Relaxed structures from a DFT study of the etch step *RuCl2 + *Cl → RuCl3(g) (the Ru is an adatom, and takes Cl from the terrace) on Ru(0001) with 1.0 Cl per nm² on its terrace

They can include metastable forms and reference structures, such as a clean host or a free molecule. Learned potentials proposed many of the starting structures, and made any amorphous part.

A slab (3 Cl and 65 Ru atoms), relaxed in r2SCAN+rVV10 with the first 32 atoms held:
68
Lattice="10.788 0 0 -5.394 9.3427 0 0 0 22.5" pbc="T T F"
Ru 0 1.557 6
Ru 2.697 1.557 6
Ru 5.394 1.557 6
Ru 8.091 1.557 6
Ru -1.348 3.893 6
Ru 1.349 3.893 6
Ru 4.046 3.893 6
Ru 6.743 3.893 6
Ru -2.697 6.229 6
Ru 0 6.229 6
Ru 2.697 6.229 6
Ru 5.394 6.229 6
Ru -4.045 8.564 6
Ru -1.348 8.564 6
Ru 1.349 8.564 6
Ru 4.046 8.564 6
Ru 1.349 0.779 8.126
Ru 4.045 0.779 8.126
Ru 6.743 0.779 8.126
Ru 9.44 0.779 8.126
Ru 0 3.114 8.126
Ru 2.697 3.114 8.126
Ru 5.394 3.114 8.126
Ru 8.091 3.114 8.126
Ru -1.348 5.45 8.126
Ru 1.349 5.45 8.126
Ru 4.046 5.45 8.126
Ru 6.743 5.45 8.126
Ru -2.697 7.786 8.126
Ru 0 7.786 8.126
Ru 2.697 7.786 8.126
Ru 5.394 7.786 8.126
Ru 2.692 1.551 10.224
Ru 5.403 6.24 10.23
Ru -4.057 8.568 10.24
Ru -0.008 1.567 10.257
Ru 5.399 1.576 10.274
Ru 8.084 1.556 10.254
Ru -1.35 3.898 10.26
Ru 1.346 3.896 10.261
Ru 4.04 3.891 10.253
Ru 6.725 3.893 10.268
Ru -2.695 6.225 10.262
Ru -0.008 6.234 10.258
Ru 2.696 6.226 10.265
Ru -1.345 8.553 10.254
Ru 1.341 8.572 10.254
Ru 4.045 8.568 10.254
Ru 4.036 0.745 12.292
Ru 1.357 0.799 12.31
Ru 6.758 0.769 12.299
Ru 9.417 0.788 12.298
Ru 2.584 3.042 12.333
Ru -0.033 3.099 12.303
Ru 8.099 3.123 12.296
Ru -1.372 5.438 12.294
Ru 6.76 5.466 12.294
Ru 4.078 5.613 12.349
Ru -2.717 7.793 12.312
Ru 0.02 7.793 12.29
Ru 2.705 7.825 12.303
Ru 5.354 7.757 12.293
Ru 5.438 3.098 12.392
Ru 1.316 5.472 12.384
Ru 3.424 4.242 14.146
Cl -2.695 9.33 14.246
Cl 5.322 3.129 14.811
Cl 1.507 5.335 14.836

A slab (3 Cl and 65 Ru atoms), relaxed in r2SCAN+rVV10 with the first 32 atoms held:
68
Lattice="10.788 0 0 -5.394 9.3427 0 0 0 22.5" pbc="T T F"
Ru 0 1.557 6
Ru 2.697 1.557 6
Ru 5.394 1.557 6
Ru 8.091 1.557 6
Ru -1.348 3.893 6
Ru 1.349 3.893 6
Ru 4.046 3.893 6
Ru 6.743 3.893 6
Ru -2.697 6.229 6
Ru 0 6.229 6
Ru 2.697 6.229 6
Ru 5.394 6.229 6
Ru -4.045 8.564 6
Ru -1.348 8.564 6
Ru 1.349 8.564 6
Ru 4.046 8.564 6
Ru 1.349 0.779 8.126
Ru 4.045 0.779 8.126
Ru 6.743 0.779 8.126
Ru 9.44 0.779 8.126
Ru 0 3.114 8.126
Ru 2.697 3.114 8.126
Ru 5.394 3.114 8.126
Ru 8.091 3.114 8.126
Ru -1.348 5.45 8.126
Ru 1.349 5.45 8.126
Ru 4.046 5.45 8.126
Ru 6.743 5.45 8.126
Ru -2.697 7.786 8.126
Ru 0 7.786 8.126
Ru 2.697 7.786 8.126
Ru 5.394 7.786 8.126
Ru 2.693 1.546 10.231
Ru 5.409 6.236 10.23
Ru -4.052 8.562 10.247
Ru 4.041 8.565 10.228
Ru -0.006 1.565 10.255
Ru 5.387 1.571 10.271
Ru 8.089 1.566 10.25
Ru -1.356 3.897 10.253
Ru 1.346 3.891 10.272
Ru 4.042 3.899 10.256
Ru 6.731 3.887 10.27
Ru -2.69 6.23 10.258
Ru -0.011 6.233 10.257
Ru 2.688 6.229 10.268
Ru -1.351 8.558 10.262
Ru 1.338 8.563 10.256
Ru 4.036 0.739 12.294
Ru 1.378 0.813 12.285
Ru 6.709 0.78 12.285
Ru 9.438 0.786 12.323
Ru -0.028 3.095 12.303
Ru 8.098 3.132 12.297
Ru -1.376 5.45 12.301
Ru 4.07 5.55 12.318
Ru 6.777 5.471 12.29
Ru -2.699 7.792 12.296
Ru -0.031 7.808 12.296
Ru 2.71 7.812 12.311
Ru 5.377 7.771 12.318
Ru 2.575 3.006 12.352
Ru 5.437 3.088 12.392
Ru 1.31 5.459 12.374
Ru 3.46 4.244 14.153
Cl 4.039 8.59 14.252
Cl 5.367 3.153 14.817
Cl 1.539 5.358 14.82

A slab (3 Cl and 65 Ru atoms), relaxed in r2SCAN+rVV10 with the first 32 atoms held:
68
Lattice="10.788 0 0 -5.394 9.3427 0 0 0 22.5" pbc="T T F"
Ru 0 1.557 6
Ru 2.697 1.557 6
Ru 5.394 1.557 6
Ru 8.091 1.557 6
Ru -1.348 3.893 6
Ru 1.349 3.893 6
Ru 4.046 3.893 6
Ru 6.743 3.893 6
Ru -2.697 6.229 6
Ru 0 6.229 6
Ru 2.697 6.229 6
Ru 5.394 6.229 6
Ru -4.045 8.564 6
Ru -1.348 8.564 6
Ru 1.349 8.564 6
Ru 4.046 8.564 6
Ru 1.349 0.779 8.126
Ru 4.045 0.779 8.126
Ru 6.743 0.779 8.126
Ru 9.44 0.779 8.126
Ru 0 3.114 8.126
Ru 2.697 3.114 8.126
Ru 5.394 3.114 8.126
Ru 8.091 3.114 8.126
Ru -1.348 5.45 8.126
Ru 1.349 5.45 8.126
Ru 4.046 5.45 8.126
Ru 6.743 5.45 8.126
Ru -2.697 7.786 8.126
Ru 0 7.786 8.126
Ru 2.697 7.786 8.126
Ru 5.394 7.786 8.126
Ru 2.695 1.546 10.226
Ru -0.006 1.562 10.249
Ru -1.351 3.895 10.249
Ru 5.396 6.24 10.241
Ru -4.054 8.568 10.242
Ru 5.393 1.572 10.263
Ru 8.087 1.556 10.254
Ru 1.347 3.896 10.266
Ru 4.04 3.898 10.253
Ru 6.723 3.888 10.265
Ru -2.695 6.241 10.25
Ru 0.003 6.24 10.263
Ru 2.7 6.223 10.269
Ru -1.349 8.558 10.261
Ru 1.338 8.573 10.259
Ru 4.044 8.568 10.259
Ru 4.037 0.743 12.29
Ru 1.354 0.8 12.294
Ru 6.741 0.765 12.297
Ru 9.438 0.776 12.297
Ru 2.568 3.006 12.339
Ru -0.005 3.065 12.297
Ru 8.096 3.122 12.312
Ru -1.371 5.467 12.297
Ru 6.765 5.475 12.302
Ru -2.717 7.834 12.293
Ru -0.008 7.822 12.296
Ru 2.705 7.822 12.303
Ru 5.37 7.783 12.299
Ru 5.408 3.08 12.387
Ru 1.331 5.472 12.375
Ru 4.077 5.616 12.359
Ru 3.419 4.227 14.135
Cl -2.656 4.71 14.232
Cl 5.227 2.981 14.804
Cl 1.492 5.327 14.815

A molecule (3 Cl and 1 Ru atoms, net moment 3 μB), relaxed in r2SCAN+rVV10:
4
pbc="F F F"
Ru -0.247 -0.057 0.013
Cl -0.346 -1.899 1.227
Cl -1.268 1.524 -1.14
Cl 1.86 0.433 -0.1

A slab (3 Cl and 65 Ru atoms), relaxed in r2SCAN+rVV10 with the first 32 atoms held:
68
Lattice="10.788 0 0 -5.394 9.3427 0 0 0 22.5" pbc="T T F"
Ru 0 1.557 6
Ru 2.697 1.557 6
Ru 5.394 1.557 6
Ru 8.091 1.557 6
Ru -1.348 3.893 6
Ru 1.349 3.893 6
Ru 4.046 3.893 6
Ru 6.743 3.893 6
Ru -2.697 6.229 6
Ru 0 6.229 6
Ru 2.697 6.229 6
Ru 5.394 6.229 6
Ru -4.045 8.564 6
Ru -1.348 8.564 6
Ru 1.349 8.564 6
Ru 4.046 8.564 6
Ru 1.349 0.779 8.126
Ru 4.045 0.779 8.126
Ru 6.743 0.779 8.126
Ru 9.44 0.779 8.126
Ru 0 3.114 8.126
Ru 2.697 3.114 8.126
Ru 5.394 3.114 8.126
Ru 8.091 3.114 8.126
Ru -1.348 5.45 8.126
Ru 1.349 5.45 8.126
Ru 4.046 5.45 8.126
Ru 6.743 5.45 8.126
Ru -2.697 7.786 8.126
Ru 0 7.786 8.126
Ru 2.697 7.786 8.126
Ru 5.394 7.786 8.126
Ru 5.393 1.569 10.244
Ru 8.089 1.56 10.248
Ru 2.704 6.227 10.242
Ru 4.045 8.566 10.248
Ru 0.007 1.564 10.255
Ru 2.691 1.555 10.253
Ru -1.353 3.889 10.255
Ru 1.34 3.892 10.253
Ru 4.048 3.898 10.266
Ru 6.741 3.899 10.256
Ru -2.693 6.234 10.26
Ru -0.013 6.235 10.25
Ru 5.397 6.228 10.256
Ru -4.055 8.567 10.255
Ru -1.352 8.554 10.251
Ru 1.347 8.567 10.26
Ru 1.324 0.782 12.305
Ru 4.051 0.751 12.316
Ru 6.751 0.784 12.296
Ru 9.45 0.791 12.291
Ru -0.013 3.098 12.305
Ru 8.092 3.124 12.296
Ru -1.356 5.452 12.297
Ru 1.324 5.473 12.315
Ru 6.768 5.469 12.299
Ru -2.703 7.784 12.297
Ru -0.016 7.78 12.285
Ru 2.703 7.794 12.296
Ru 5.402 7.786 12.296
Ru 2.59 3.058 12.366
Ru 5.467 3.096 12.369
Ru 4.062 5.529 12.363
Ru 3.791 3.764 14.281
Cl 4.991 1.699 14.392
Cl 2.605 5.848 14.389
Cl 3.316 3.495 16.48

A slab (3 Cl and 65 Ru atoms), relaxed in r2SCAN+rVV10 with the first 32 atoms held:
68
Lattice="10.788 0 0 -5.394 9.3427 0 0 0 22.5" pbc="T T F"
Ru 0 1.557 6
Ru 2.697 1.557 6
Ru 5.394 1.557 6
Ru 8.091 1.557 6
Ru -1.348 3.893 6
Ru 1.349 3.893 6
Ru 4.046 3.893 6
Ru 6.743 3.893 6
Ru -2.697 6.229 6
Ru 0 6.229 6
Ru 2.697 6.229 6
Ru 5.394 6.229 6
Ru -4.045 8.564 6
Ru -1.348 8.564 6
Ru 1.349 8.564 6
Ru 4.046 8.564 6
Ru 1.349 0.779 8.126
Ru 4.045 0.779 8.126
Ru 6.743 0.779 8.126
Ru 9.44 0.779 8.126
Ru 0 3.114 8.126
Ru 2.697 3.114 8.126
Ru 5.394 3.114 8.126
Ru 8.091 3.114 8.126
Ru -1.348 5.45 8.126
Ru 1.349 5.45 8.126
Ru 4.046 5.45 8.126
Ru 6.743 5.45 8.126
Ru -2.697 7.786 8.126
Ru 0 7.786 8.126
Ru 2.697 7.786 8.126
Ru 5.394 7.786 8.126
Ru -0.009 1.554 10.25
Ru 1.349 3.891 10.228
Ru -2.687 6.234 10.23
Ru 0.001 6.229 10.246
Ru 2.68 6.241 10.229
Ru 2.701 1.555 10.256
Ru 5.394 1.551 10.256
Ru 8.089 1.553 10.253
Ru -1.357 3.888 10.255
Ru 4.046 3.889 10.269
Ru 6.744 3.896 10.271
Ru 5.387 6.228 10.256
Ru -4.057 8.553 10.271
Ru -1.346 8.57 10.262
Ru 1.343 8.573 10.256
Ru 4.053 8.561 10.271
Ru 4.037 0.747 12.295
Ru 1.362 0.752 12.285
Ru 6.753 0.759 12.3
Ru 9.417 0.781 12.297
Ru -0.009 3.113 12.322
Ru 2.662 3.118 12.313
Ru 8.117 3.105 12.304
Ru 1.365 5.447 12.319
Ru 3.941 5.428 12.32
Ru -1.397 5.464 12.286
Ru -2.661 7.801 12.294
Ru -0.008 7.787 12.296
Ru 2.659 7.809 12.29
Ru 5.4 3.08 12.375
Ru 6.898 5.402 12.353
Ru 5.393 7.841 12.391
Ru 5.382 5.547 14.151
Cl 1.323 3.882 14.253
Cl 5.373 3.329 14.82
Cl 5.362 7.746 14.816

A slab (3 Cl and 65 Ru atoms), relaxed in r2SCAN+rVV10 with the first 32 atoms held:
68
Lattice="10.788 0 0 -5.394 9.3427 0 0 0 22.5" pbc="T T F"
Ru 0 1.557 6
Ru 2.697 1.557 6
Ru 5.394 1.557 6
Ru 8.091 1.557 6
Ru -1.348 3.893 6
Ru 1.349 3.893 6
Ru 4.046 3.893 6
Ru 6.743 3.893 6
Ru -2.697 6.229 6
Ru 0 6.229 6
Ru 2.697 6.229 6
Ru 5.394 6.229 6
Ru -4.045 8.564 6
Ru -1.348 8.564 6
Ru 1.349 8.564 6
Ru 4.046 8.564 6
Ru 1.349 0.779 8.126
Ru 4.045 0.779 8.126
Ru 6.743 0.779 8.126
Ru 9.44 0.779 8.126
Ru 0 3.114 8.126
Ru 2.697 3.114 8.126
Ru 5.394 3.114 8.126
Ru 8.091 3.114 8.126
Ru -1.348 5.45 8.126
Ru 1.349 5.45 8.126
Ru 4.046 5.45 8.126
Ru 6.743 5.45 8.126
Ru -2.697 7.786 8.126
Ru 0 7.786 8.126
Ru 2.697 7.786 8.126
Ru 5.394 7.786 8.126
Ru -2.685 6.234 10.229
Ru -0.005 6.221 10.239
Ru 2.687 6.23 10.225
Ru -0.006 1.554 10.253
Ru 2.697 1.558 10.259
Ru 5.393 1.552 10.257
Ru 8.091 1.551 10.254
Ru -1.35 3.894 10.253
Ru 1.352 3.885 10.256
Ru 4.043 3.894 10.262
Ru 6.74 3.899 10.266
Ru 5.387 6.229 10.252
Ru -4.055 8.552 10.268
Ru -1.354 8.572 10.263
Ru 1.339 8.577 10.253
Ru 4.062 8.563 10.275
Ru 1.359 0.785 12.296
Ru 4.019 0.772 12.295
Ru 6.757 0.796 12.289
Ru 9.435 0.803 12.3
Ru -0.006 3.094 12.298
Ru 2.664 3.099 12.303
Ru 8.125 3.107 12.303
Ru -1.396 5.435 12.293
Ru 3.921 5.394 12.334
Ru 1.367 5.452 12.313
Ru -2.677 7.796 12.294
Ru -0.006 7.77 12.31
Ru 2.66 7.798 12.293
Ru 5.393 3.079 12.384
Ru 6.901 5.402 12.353
Ru 5.399 7.837 12.391
Ru 5.382 5.521 14.145
Cl 1.338 7.014 14.248
Cl 5.37 3.314 14.835
Cl 5.364 7.721 14.81
